Relaxed structures: I4/m Ti4O5(100) on P63/mmc Cr2AlC(10-10)

4 cells of Ti4O5(100) on 3 of Cr2AlC(10-10), with [001] along [1-210]; the film is strained by +2.2% and −4.4% in the plane and +1.7% along its normal. The learned potential PET-MAD placed the film on the substrate, for up to three pairs of terminations. DFT then relaxed up to 6 Å on each side of the interface, with the rest of the substrate held and the rest of the film rigid, and the same atoms of each slab alone.

The interface (30 Al, 30 C, 60 Cr, 80 O and 64 Ti atoms), relaxed in r2SCAN+rVV10:
264
Lattice="8.4727 0 0 0 12.6033 0 0 0 40.32" pbc="T T F"
Al 0.001 9.453 7.036
Al 2.826 9.453 7.036
Al 5.65 9.453 7.036
Cr 1.414 7.415 7.926
Cr 4.238 7.415 7.926
Cr 7.062 7.415 7.926
Cr 1.412 11.487 7.929
Cr 4.237 11.487 7.929
Cr 7.061 11.487 7.929
C -0.001 0.086 8.376
C 2.824 0.086 8.376
C 5.648 0.086 8.376
C 0.002 6.215 8.373
C 2.826 6.215 8.373
C 5.65 6.215 8.373
Cr 1.413 1.02 9.324
Cr 4.237 1.02 9.324
Cr 7.062 1.02 9.324
Cr 1.414 5.283 9.325
Cr 4.238 5.283 9.325
Cr 7.063 5.283 9.325
Al 1.413 9.451 9.391
Al 4.237 9.451 9.391
Al 7.062 9.451 9.391
Al 0 3.152 9.988
Al 2.824 3.152 9.988
Al 5.648 3.152 9.988
Cr 0.001 7.343 10.113
Cr 2.825 7.343 10.113
Cr 5.649 7.343 10.113
Cr 0.004 11.563 10.114
Cr 2.828 11.563 10.114
Cr 5.652 11.563 10.114
C 1.414 0.038 10.928
C 4.238 0.038 10.928
C 7.062 0.038 10.928
C 1.413 6.263 10.929
C 4.237 6.263 10.929
C 7.061 6.263 10.929
Cr 0.002 5.206 11.75
Cr 2.826 5.206 11.75
Cr 5.65 5.206 11.75
Cr 0.001 1.098 11.751
Cr 2.825 1.098 11.751
Cr 5.649 1.098 11.751
Al 0 9.45 11.764
Al 2.824 9.45 11.764
Al 5.648 9.45 11.764
Al 1.412 3.148 12.527
Al 4.236 3.148 12.527
Al 7.061 3.148 12.527
Cr 1.413 7.364 12.55
Cr 4.238 7.364 12.55
Cr 7.062 7.364 12.55
Cr 1.415 11.543 12.547
Cr 4.239 11.543 12.547
Cr 7.063 11.543 12.547
C 0 0 13.348
C 2.824 0 13.348
C 5.648 0 13.348
C 0 6.302 13.348
C 2.824 6.302 13.348
C 5.648 6.302 13.348
Cr 1.405 1.06 14.167
Cr 4.236 1.061 14.171
Cr 7.066 1.06 14.169
Cr 1.414 5.254 14.192
Cr 4.237 5.253 14.177
Cr 7.06 5.253 14.192
Al 1.409 9.443 14.216
Al 4.237 9.446 14.221
Al 7.063 9.443 14.217
Al 0.002 3.159 14.944
Al 2.821 3.163 14.934
Al 5.65 3.162 14.935
Cr 2.814 11.504 14.939
Cr 5.658 11.505 14.943
Cr 0.001 7.383 14.977
Cr 2.831 7.38 14.982
Cr 5.644 7.38 14.982
Cr 8.472 11.508 14.961
C 4.237 6.35 15.837
C 1.416 6.354 15.834
C 7.06 6.352 15.833
C 4.235 12.53 15.777
C 1.401 12.554 15.788
C 7.068 12.556 15.792
Cr 2.822 1.03 16.53
Cr 5.648 1.029 16.541
Cr 0 1.045 16.588
Cr 0.004 5.265 16.619
Cr 2.836 5.288 16.656
Cr 5.638 5.287 16.654
Al 2.799 9.448 16.77
Al 5.673 9.448 16.773
Al 8.47 9.449 16.82
Al 1.449 3.106 17.29
Al 7.031 3.108 17.28
Al 4.232 3.233 17.264
Cr 7.069 7.347 17.446
Cr 4.234 11.53 17.386
Cr 1.39 11.59 17.423
Cr 7.069 11.592 17.425
Cr 1.41 7.347 17.451
Cr 4.238 7.374 17.483
C 2.833 12.466 18.302
C 5.62 12.461 18.323
C 0.006 6.35 18.358
C 2.834 6.427 18.398
C 5.646 6.43 18.395
C 8.469 12.555 18.407
Cr 4.221 1.146 18.599
Cr 1.437 5.149 18.833
Cr 7.05 5.157 18.825
Cr 1.484 1.075 18.897
Cr 6.976 1.073 18.899
Cr 4.242 5.32 19.193
Al 2.935 3.137 19.625
Al 5.565 3.167 19.596
Al 8.465 3.194 19.586
Ti 4.245 7.346 20.23
Ti 0.044 7.066 20.38
O 6.462 0.938 20.916
O 2.066 0.992 20.901
Ti 4.373 1.109 20.946
Ti 0.023 1.032 21.044
O 2.203 7.43 20.99
O 6.322 7.421 20.986
Ti 2.168 5.445 21.195
Ti 6.367 5.434 21.186
O 4.268 5.622 21.275
O 0.067 11.698 21.538
O 4.275 11.753 21.5
O 0.033 5.644 21.662
Ti 2.165 11.833 21.805
Ti 6.365 11.785 21.827
Ti 4.287 3.704 22.02
Ti 0.058 3.79 22.209
O 2.282 9.888 22.302
O 6.52 9.866 22.302
O 2.143 3.742 22.37
O 6.427 3.754 22.389
Ti 0.2 10.039 22.504
Ti 4.451 10.052 22.458
O 0.048 8.075 22.738
Ti 2.242 1.713 22.804
Ti 6.369 1.733 22.83
Ti 6.402 7.944 22.911
O 4.311 8.103 22.915
O 0.073 1.803 22.968
O 4.29 1.787 22.973
Ti 2.118 7.958 22.955
O 2.181 6.153 23.522
O 6.389 6.16 23.53
O 2.149 12.491 23.643
O 6.391 12.495 23.643
O 0.006 4.235 24.214
O 4.246 4.228 24.163
Ti 2.101 4.426 24.35
Ti 2.052 10.588 24.318
O 4.166 10.648 24.262
Ti 6.275 10.584 24.329
O 8.406 10.636 24.291
Ti 6.304 4.436 24.365
O 2.233 2.415 24.793
O 6.478 2.421 24.811
Ti 0.202 8.627 24.895
O 2.33 8.684 24.914
O 6.538 8.667 24.877
Ti 0.155 2.33 25.001
Ti 4.399 2.34 24.994
Ti 4.432 8.673 24.959
Ti 2.076 0.519 25.529
Ti 6.317 0.52 25.527
Ti 2.137 6.754 25.482
Ti 6.383 6.752 25.496
O 8.459 0.446 25.698
O 4.224 0.453 25.696
O 0.035 6.765 25.676
O 4.279 6.777 25.693
Ti 0.222 4.797 26.169
Ti 4.453 4.801 26.168
Ti 0.221 11.091 26.212
Ti 4.449 11.095 26.204
O 2.306 4.853 26.357
O 6.542 4.853 26.357
O 2.306 11.155 26.357
O 6.542 11.155 26.357
O 0.091 2.993 26.909
O 4.327 2.993 26.909
O 0.091 9.295 26.909
O 4.327 9.295 26.909
O 2.113 1.134 27.457
O 6.349 1.134 27.457
O 2.113 7.435 27.457
O 6.349 7.435 27.457
Ti 4.19 1.194 27.712
Ti 8.427 1.194 27.712
Ti 4.19 7.495 27.712
Ti 8.427 7.495 27.712
O 0.157 5.492 28.127
O 4.393 5.492 28.127
O 0.157 11.794 28.127
O 4.393 11.794 28.127
Ti 2.315 5.528 28.312
Ti 6.551 5.528 28.312
Ti 2.315 11.829 28.312
Ti 6.551 11.829 28.312
Ti 0.027 3.544 28.848
Ti 4.264 3.544 28.848
Ti 0.027 9.846 28.848
Ti 4.264 9.846 28.848
O 2.172 3.601 29.007
O 6.408 3.601 29.007
O 2.172 9.903 29.007
O 6.408 9.903 29.007
Ti 2.37 1.612 29.455
Ti 6.606 1.612 29.455
Ti 2.37 7.914 29.455
Ti 6.606 7.914 29.455
O 0.22 1.65 29.704
O 4.457 1.65 29.704
O 0.22 7.952 29.704
O 4.457 7.952 29.704
O 2.293 6.067 30.233
O 6.529 6.067 30.233
O 2.293 12.368 30.233
O 6.529 12.368 30.233
O 0.113 4.089 30.955
O 4.349 4.089 30.955
Ti 2.216 4.255 31.041
Ti 6.452 4.255 31.041
O 0.113 10.391 30.955
O 4.349 10.391 30.955
Ti 2.216 10.557 31.041
Ti 6.452 10.557 31.041
O 2.315 2.223 31.511
O 6.551 2.223 31.511
O 2.315 8.525 31.511
O 6.551 8.525 31.511
Ti 0.217 2.129 31.745
Ti 4.453 2.129 31.745
Ti 0.217 8.43 31.745
Ti 4.453 8.43 31.745
Ti 2.272 0.247 32.093
Ti 6.508 0.247 32.093
Ti 2.272 6.549 32.093
Ti 6.508 6.549 32.093
O 0.19 0.29 32.398
O 4.426 0.29 32.398
O 0.19 6.592 32.398
O 4.426 6.592 32.398
Ti 0.284 4.671 32.866
Ti 4.521 4.671 32.866
Ti 0.284 10.973 32.866
Ti 4.521 10.973 32.866
O 2.349 4.835 33.083
O 6.586 4.835 33.083
O 2.349 11.137 33.083
O 6.586 11.137 33.083
O 0.201 2.906 33.373
O 4.437 2.906 33.373
O 0.201 9.207 33.373
O 4.437 9.207 33.373

The strained slab of I4/m Ti4O5(100) alone (80 O and 64 Ti atoms), relaxed in r2SCAN+rVV10:
144
Lattice="8.4727 0 0 0 12.6033 0 0 0 25.92" pbc="T T F"
O 2.107 1.099 6.621
O 6.344 1.099 6.622
O 2.107 7.401 6.621
O 6.344 7.401 6.621
Ti 4.093 1.179 6.998
Ti 8.33 1.179 6.998
Ti 4.094 7.481 6.998
Ti 8.33 7.48 6.998
O 0.041 5.473 7.278
O 4.278 5.474 7.278
O 0.041 11.775 7.278
O 4.278 11.775 7.278
Ti 2.188 5.677 7.632
Ti 6.425 5.677 7.632
Ti 2.188 11.979 7.632
Ti 6.425 11.979 7.632
Ti 0.049 3.722 8.164
Ti 4.286 3.722 8.164
Ti 0.049 10.023 8.164
Ti 4.285 10.023 8.163
O 2.127 3.694 8.277
O 6.363 3.694 8.277
O 2.127 9.996 8.277
O 6.363 9.996 8.277
Ti 2.255 1.652 8.68
Ti 6.492 1.652 8.68
Ti 2.255 7.954 8.68
Ti 6.491 7.954 8.68
O 0.123 1.746 8.921
O 4.36 1.746 8.921
O 0.123 8.048 8.921
O 4.359 8.048 8.921
O 2.152 6.143 9.545
O 6.388 6.143 9.545
O 2.152 12.445 9.545
O 6.389 12.445 9.545
O 4.168 4.214 10.13
O 8.404 4.214 10.13
O 4.168 10.515 10.13
O 8.404 10.515 10.13
Ti 2.018 4.309 10.298
Ti 6.255 4.309 10.297
Ti 2.018 10.611 10.297
Ti 6.255 10.611 10.297
O 2.259 2.337 10.714
O 6.495 2.337 10.714
O 2.259 8.639 10.714
O 6.495 8.639 10.714
Ti 0.179 2.323 10.918
Ti 4.416 2.323 10.918
Ti 0.179 8.625 10.918
Ti 4.416 8.625 10.918
Ti 2.097 0.447 11.45
Ti 6.333 0.447 11.449
Ti 2.097 6.749 11.45
Ti 6.333 6.749 11.45
O 0.01 0.43 11.628
O 4.247 0.43 11.628
O 0.01 6.732 11.628
O 4.247 6.732 11.628
Ti 0.252 4.758 12.08
Ti 4.488 4.758 12.08
Ti 0.252 11.06 12.08
Ti 4.488 11.059 12.08
O 2.332 4.811 12.283
O 6.568 4.811 12.283
O 2.332 11.113 12.283
O 6.568 11.113 12.283
O 0.117 2.95 12.834
O 4.353 2.95 12.834
O 0.117 9.252 12.834
O 4.353 9.252 12.834
O 2.139 1.091 13.383
O 6.375 1.091 13.383
O 2.139 7.393 13.383
O 6.375 7.393 13.383
Ti 4.216 1.151 13.638
Ti 8.453 1.151 13.638
Ti 4.216 7.453 13.638
Ti 8.453 7.453 13.638
O 0.183 5.449 14.052
O 4.419 5.449 14.052
O 0.183 11.751 14.052
O 4.419 11.751 14.052
Ti 2.341 5.485 14.237
Ti 6.577 5.485 14.237
Ti 2.341 11.787 14.237
Ti 6.577 11.787 14.237
Ti 0.054 3.501 14.773
Ti 4.29 3.501 14.773
Ti 0.054 9.803 14.773
Ti 4.29 9.803 14.773
O 2.198 3.559 14.933
O 6.434 3.559 14.933
O 2.198 9.86 14.933
O 6.434 9.86 14.933
Ti 2.396 1.57 15.38
Ti 6.632 1.57 15.38
Ti 2.396 7.871 15.38
Ti 6.632 7.871 15.38
O 0.246 1.607 15.63
O 4.483 1.607 15.63
O 0.246 7.909 15.63
O 4.483 7.909 15.63
O 2.319 6.024 16.158
O 6.555 6.024 16.158
O 2.319 12.326 16.158
O 6.555 12.326 16.158
O 0.139 4.047 16.881
O 4.375 4.047 16.881
O 0.139 10.348 16.881
O 4.375 10.348 16.881
Ti 2.242 4.212 16.967
Ti 6.479 4.212 16.967
Ti 2.242 10.514 16.967
Ti 6.479 10.514 16.967
O 2.341 2.181 17.437
O 6.577 2.181 17.437
O 2.341 8.482 17.437
O 6.577 8.482 17.437
Ti 0.243 2.086 17.671
Ti 4.479 2.086 17.671
Ti 0.243 8.388 17.671
Ti 4.479 8.388 17.671
Ti 2.298 0.204 18.018
Ti 6.534 0.204 18.018
Ti 2.298 6.506 18.018
Ti 6.534 6.506 18.018
O 0.216 0.248 18.323
O 4.452 0.248 18.323
O 0.216 6.549 18.323
O 4.452 6.549 18.323
Ti 0.311 4.629 18.791
Ti 4.547 4.629 18.791
Ti 0.311 10.93 18.791
Ti 4.547 10.93 18.791
O 2.376 4.793 19.009
O 6.612 4.793 19.009
O 2.376 11.094 19.009
O 6.612 11.094 19.009
O 0.227 2.863 19.299
O 4.463 2.863 19.299
O 0.227 9.165 19.299
O 4.463 9.165 19.299

The interface (30 Al, 30 C, 60 Cr, 80 O and 64 Ti atoms), relaxed in r2SCAN+rVV10:
264
Lattice="8.4727 0 0 0 12.6033 0 0 0 40.32" pbc="T T F"
Al 0.001 9.453 7.032
Al 2.826 9.453 7.032
Al 5.65 9.453 7.032
Cr 1.414 7.415 7.923
Cr 4.238 7.415 7.923
Cr 7.062 7.415 7.923
Cr 1.412 11.487 7.925
Cr 4.237 11.487 7.925
Cr 7.061 11.487 7.925
C -0.001 0.086 8.372
C 2.824 0.086 8.372
C 5.648 0.086 8.372
C 0.002 6.215 8.369
C 2.826 6.215 8.369
C 5.65 6.215 8.369
Cr 1.413 1.02 9.32
Cr 4.237 1.02 9.32
Cr 7.062 1.02 9.32
Cr 1.414 5.283 9.322
Cr 4.238 5.283 9.322
Cr 7.063 5.283 9.322
Al 1.413 9.451 9.387
Al 4.237 9.451 9.387
Al 7.062 9.451 9.387
Al 0 3.152 9.985
Al 2.824 3.152 9.985
Al 5.648 3.152 9.985
Cr 0.001 7.343 10.109
Cr 2.825 7.343 10.109
Cr 5.649 7.343 10.109
Cr 0.004 11.563 10.111
Cr 2.828 11.563 10.111
Cr 5.652 11.563 10.111
C 1.414 0.038 10.924
C 4.238 0.038 10.924
C 7.062 0.038 10.924
C 1.413 6.263 10.925
C 4.237 6.263 10.925
C 7.061 6.263 10.925
Cr 0.001 1.098 11.747
Cr 2.825 1.098 11.747
Cr 5.649 1.098 11.747
Cr 0.002 5.206 11.746
Cr 2.826 5.206 11.746
Cr 5.65 5.206 11.746
Al 0 9.45 11.761
Al 2.824 9.45 11.761
Al 5.648 9.45 11.761
Al 1.412 3.148 12.524
Al 4.236 3.148 12.524
Al 7.061 3.148 12.524
Cr 1.413 7.364 12.546
Cr 4.238 7.364 12.546
Cr 7.062 7.364 12.546
Cr 1.415 11.543 12.544
Cr 4.239 11.543 12.544
Cr 7.063 11.543 12.544
C 0 0 13.344
C 2.824 0 13.344
C 5.648 0 13.344
C 0 6.302 13.344
C 2.824 6.302 13.344
C 5.648 6.302 13.344
Cr 1.416 1.055 14.167
Cr 4.232 1.054 14.166
Cr 7.06 1.056 14.168
Cr 1.411 5.253 14.181
Cr 4.239 5.253 14.182
Cr 7.061 5.25 14.166
Al 1.412 9.448 14.218
Al 4.236 9.448 14.219
Al 7.061 9.449 14.219
Al 2.825 3.153 14.924
Al 5.655 3.161 14.913
Al 8.465 3.16 14.915
Cr 0.004 11.505 14.943
Cr 5.645 11.504 14.942
Cr 2.825 7.391 14.966
Cr 5.657 7.389 14.973
Cr 8.466 7.388 14.974
Cr 2.824 11.507 14.961
C 7.061 6.347 15.817
C 1.411 6.362 15.818
C 4.239 6.364 15.817
C 1.415 12.548 15.799
C 4.232 12.547 15.798
C 7.06 12.541 15.777
Cr 0 1.049 16.537
Cr 5.646 1.049 16.529
Cr 2.824 1.034 16.586
Cr 2.827 5.253 16.581
Cr 5.656 5.272 16.61
Cr 8.466 5.272 16.611
Al 0.008 9.449 16.812
Al 5.64 9.449 16.808
Al 2.822 9.452 16.829
Al 1.374 3.106 17.239
Al 4.28 3.104 17.244
Al 7.059 3.254 17.273
Cr 1.404 11.593 17.431
Cr 4.237 11.59 17.428
Cr 7.059 11.583 17.399
Cr 1.41 7.321 17.45
Cr 4.243 7.322 17.451
Cr 7.062 7.317 17.487
C 2.828 6.309 18.32
C 5.684 12.541 18.284
C 8.425 12.546 18.294
C 5.661 6.354 18.369
C 8.465 6.353 18.369
C 2.821 12.555 18.4
Cr 7.045 1.29 18.671
Cr 1.409 5.084 18.754
Cr 4.252 5.081 18.753
Cr 1.334 1.127 18.86
Cr 4.311 1.125 18.862
Cr 7.061 5.171 19.101
Al 2.825 3.167 19.564
Al 0.059 3.064 19.849
Al 5.587 3.042 19.882
Ti 7.074 7.246 20.221
Ti 2.848 6.987 20.344
Ti 2.831 0.592 20.717
Ti 7.134 0.56 20.735
O 0.704 7.222 20.842
O 4.952 7.217 20.843
O 0.761 0.576 20.85
O 4.916 0.572 20.862
Ti 0.748 5.241 21.106
Ti 4.963 5.25 21.103
O 7.087 5.477 21.182
O 7.059 11.189 21.227
Ti 0.579 11.276 21.434
Ti 5.093 11.262 21.38
O 2.857 5.371 21.529
O 2.878 11.415 21.485
O 5.142 3.345 21.825
O 0.512 3.354 21.792
O 4.933 9.585 22.122
O 0.746 9.584 22.173
O 2.794 1.465 22.508
O 7.058 7.751 22.514
O 7.036 1.37 22.583
O 2.816 7.743 22.555
Ti 0.657 1.578 22.712
Ti 4.875 1.555 22.723
Ti 0.688 7.799 22.721
Ti 4.917 7.817 22.736
O 0.762 5.816 23.193
O 5.002 5.816 23.196
Ti 7.167 11.993 23.235
O 5.004 12.12 23.211
O 0.819 12.149 23.263
Ti 2.924 5.87 23.421
Ti 7.142 5.889 23.366
Ti 2.921 12.124 23.391
Ti 0.685 3.867 23.829
Ti 4.955 3.892 23.856
Ti 4.934 10.227 24.029
O 2.83 3.93 24.064
O 7.067 3.928 24.07
O 2.829 10.224 24.137
O 7.069 10.188 24.119
Ti 0.71 10.274 24.051
Ti 3.031 1.941 24.51
Ti 7.268 1.939 24.529
Ti 2.991 8.231 24.571
Ti 7.193 8.194 24.556
O 0.878 2.013 24.737
O 5.122 2.021 24.736
O 0.837 8.326 24.73
O 5.093 8.287 24.763
O 2.901 0.143 25.324
O 7.136 0.129 25.257
O 2.875 6.43 25.338
O 7.129 6.401 25.313
O 0.671 4.536 25.843
O 4.91 4.546 25.846
O 0.666 10.912 25.922
O 4.904 10.893 25.913
Ti 2.763 4.614 26.097
Ti 7.005 4.609 26.097
Ti 2.768 10.933 26.114
Ti 7.003 10.954 26.114
O 2.993 2.619 26.518
O 7.229 2.619 26.518
O 2.993 8.92 26.518
O 7.229 8.92 26.518
Ti 0.902 2.686 26.714
Ti 5.138 2.686 26.714
Ti 0.902 8.987 26.714
Ti 5.138 8.987 26.714
Ti 2.84 0.707 27.235
Ti 7.076 0.707 27.235
Ti 2.84 7.009 27.235
Ti 7.076 7.009 27.235
O 0.746 0.768 27.431
O 4.982 0.768 27.431
O 0.746 7.07 27.431
O 4.982 7.07 27.431
Ti 0.945 5.066 27.845
Ti 5.182 5.066 27.845
Ti 0.945 11.368 27.845
Ti 5.182 11.368 27.845
O 3.023 5.131 28.098
O 7.259 5.131 28.098
O 3.023 11.433 28.098
O 7.259 11.433 28.098
O 0.82 3.248 28.661
O 5.056 3.248 28.661
O 0.82 9.55 28.661
O 5.056 9.55 28.661
O 2.877 1.362 29.253
O 7.114 1.362 29.253
O 2.877 7.663 29.253
O 7.114 7.663 29.253
Ti 0.717 1.428 29.414
Ti 4.953 1.428 29.414
Ti 0.717 7.73 29.414
Ti 4.953 7.73 29.414
O 0.924 5.726 29.871
O 5.16 5.726 29.871
O 0.924 12.028 29.871
O 5.16 12.028 29.871
Ti 3.088 5.765 30.043
Ti 7.324 5.765 30.043
Ti 3.088 12.067 30.043
Ti 7.324 12.067 30.043
Ti 0.767 3.829 30.7
O 2.878 3.849 30.689
Ti 5.003 3.829 30.7
O 7.115 3.849 30.689
Ti 0.767 10.13 30.7
Ti 5.003 10.13 30.7
O 2.878 10.151 30.689
O 7.115 10.151 30.689
O 1.022 1.796 31.341
O 5.259 1.796 31.341
Ti 3.163 1.869 31.284
Ti 7.4 1.869 31.284
O 1.022 8.098 31.341
O 5.259 8.098 31.341
Ti 3.163 8.171 31.284
Ti 7.4 8.171 31.284
O 3.088 0.057 31.959
O 7.325 0.057 31.959
O 3.088 6.358 31.959
O 7.325 6.358 31.959
Ti 3.118 4.573 32.511
Ti 7.355 4.573 32.511
Ti 3.118 10.874 32.511
Ti 7.355 10.874 32.511
O 0.964 4.562 32.767
O 5.2 4.562 32.767
O 0.964 10.863 32.767
O 5.2 10.863 32.767
Ti 0.872 2.659 33.038
Ti 5.109 2.659 33.038
Ti 0.872 8.961 33.038
Ti 5.109 8.961 33.038
O 3.029 2.653 33.293
O 7.266 2.653 33.293
O 3.029 8.955 33.293
O 7.266 8.955 33.293

The strained slab of I4/m Ti4O5(100) alone (80 O and 64 Ti atoms), relaxed in r2SCAN+rVV10:
144
Lattice="8.4727 0 0 0 12.6033 0 0 0 25.92" pbc="T T F"
O 0.798 0.625 6.671
O 5.035 0.625 6.671
O 0.798 6.927 6.671
O 5.035 6.927 6.671
Ti 2.967 0.652 6.927
Ti 7.203 0.652 6.927
Ti 2.967 6.954 6.927
Ti 7.203 6.954 6.927
O 2.868 5.053 7.165
O 7.105 5.053 7.165
O 2.868 11.354 7.165
O 7.105 11.354 7.165
Ti 0.689 5.02 7.473
Ti 4.926 5.02 7.473
Ti 0.689 11.322 7.473
Ti 4.926 11.322 7.473
O 0.728 3.245 8.047
O 4.964 3.245 8.047
O 0.728 9.547 8.047
O 4.964 9.547 8.047
O 2.806 1.53 8.614
O 7.043 1.53 8.614
O 2.806 7.831 8.614
O 7.043 7.831 8.614
Ti 0.672 1.424 8.679
Ti 4.909 1.424 8.679
Ti 0.672 7.726 8.679
Ti 4.909 7.726 8.679
Ti 3.053 5.796 9.208
Ti 7.289 5.796 9.208
Ti 3.053 12.098 9.208
Ti 7.289 12.098 9.208
O 0.956 5.78 9.295
O 5.192 5.78 9.295
O 0.956 12.082 9.295
O 5.192 12.082 9.295
Ti 0.764 3.88 9.989
Ti 5 3.88 9.989
Ti 0.764 10.182 9.989
Ti 5 10.182 9.989
O 2.887 3.918 10.085
O 7.124 3.918 10.085
O 2.887 10.219 10.085
O 7.124 10.219 10.085
Ti 3.06 1.911 10.526
Ti 7.296 1.911 10.526
Ti 3.06 8.212 10.526
Ti 7.296 8.212 10.526
O 0.921 1.946 10.695
O 5.157 1.946 10.695
O 0.921 8.248 10.695
O 5.157 8.248 10.695
O 2.97 0.098 11.269
O 7.207 0.098 11.269
O 2.97 6.4 11.269
O 7.207 6.4 11.269
O 0.726 4.549 11.883
O 4.962 4.549 11.883
O 0.726 10.85 11.883
O 4.962 10.85 11.883
Ti 2.818 4.611 12.092
Ti 7.054 4.611 12.092
Ti 2.818 10.913 12.092
Ti 7.054 10.913 12.092
O 3.042 2.585 12.5
O 7.279 2.585 12.5
O 3.042 8.886 12.5
O 7.279 8.886 12.5
Ti 0.951 2.652 12.695
Ti 5.188 2.652 12.695
Ti 0.951 8.953 12.695
Ti 5.188 8.953 12.695
Ti 2.889 0.673 13.216
Ti 7.126 0.673 13.216
Ti 2.889 6.975 13.216
Ti 7.126 6.975 13.216
O 0.796 0.734 13.413
O 5.032 0.734 13.413
O 0.796 7.036 13.413
O 5.032 7.036 13.413
Ti 0.995 5.032 13.826
Ti 5.231 5.032 13.826
Ti 0.995 11.334 13.826
Ti 5.231 11.334 13.826
O 3.073 5.097 14.08
O 7.309 5.097 14.08
O 3.073 11.399 14.08
O 7.309 11.399 14.08
O 0.87 3.214 14.643
O 5.106 3.214 14.643
O 0.87 9.516 14.643
O 5.106 9.516 14.643
O 2.927 1.328 15.234
O 7.163 1.328 15.234
O 2.927 7.629 15.234
O 7.163 7.629 15.234
Ti 0.767 1.394 15.396
Ti 5.003 1.394 15.396
Ti 0.767 7.696 15.396
Ti 5.003 7.696 15.396
O 0.974 5.692 15.852
O 5.21 5.692 15.852
O 0.974 11.994 15.852
O 5.21 11.994 15.852
Ti 3.138 5.731 16.024
Ti 7.374 5.731 16.024
Ti 3.138 12.033 16.024
Ti 7.374 12.033 16.024
Ti 0.816 3.795 16.681
O 2.928 3.815 16.67
Ti 5.053 3.795 16.681
O 7.165 3.815 16.67
Ti 0.816 10.096 16.681
O 2.928 10.117 16.67
Ti 5.053 10.096 16.681
O 7.165 10.117 16.67
O 1.072 1.762 17.322
Ti 3.213 1.835 17.265
O 5.308 1.762 17.322
Ti 7.449 1.835 17.265
O 1.072 8.064 17.322
Ti 3.213 8.137 17.265
O 5.308 8.064 17.322
Ti 7.449 8.137 17.265
O 3.138 0.022 17.941
O 7.375 0.022 17.941
O 3.138 6.324 17.941
O 7.375 6.324 17.941
Ti 3.168 4.539 18.493
Ti 7.404 4.539 18.493
Ti 3.168 10.84 18.493
Ti 7.404 10.84 18.493
O 1.014 4.528 18.749
O 5.25 4.528 18.749
O 1.014 10.829 18.749
O 5.25 10.829 18.749
Ti 0.922 2.625 19.019
Ti 5.158 2.625 19.019
Ti 0.922 8.927 19.019
Ti 5.158 8.927 19.019
O 3.079 2.619 19.274
O 7.315 2.619 19.274
O 3.079 8.921 19.274
O 7.315 8.921 19.274
